Relaxed crystal structures

OsGaGe (P4/nmm), relaxed in r2SCAN:
{"group": "P4/nmm", "origin": 2, "cell": {"a": 4.236, "c": 5.442}, "sites": [["Ga", "2c", 0.25, 0.25, 0.7179], ["Os", "2a", 0.75, 0.25, 0], ["Ge", "2c", 0.25, 0.25, 0.2637]]}

LiRuGe (I4/mmm), relaxed in r2SCAN:
{"group": "I4/mmm", "cell": {"a": 4.164, "c": 10.915}, "sites": [["Li", "4e", 0, 0, 0.1104], ["Ru", "4d", 0, 0.5, 0.25], ["Ge", "4e", 0, 0, 0.3708]]}

YbIrGe (P4/nmm), relaxed in r2SCAN:
{"group": "P4/nmm", "origin": 2, "cell": {"a": 4.147, "c": 6.775}, "sites": [["Yb", "2c", 0.25, 0.25, 0.6751], ["Ir", "2a", 0.75, 0.25, 0], ["Ge", "2c", 0.25, 0.25, 0.2137]]}
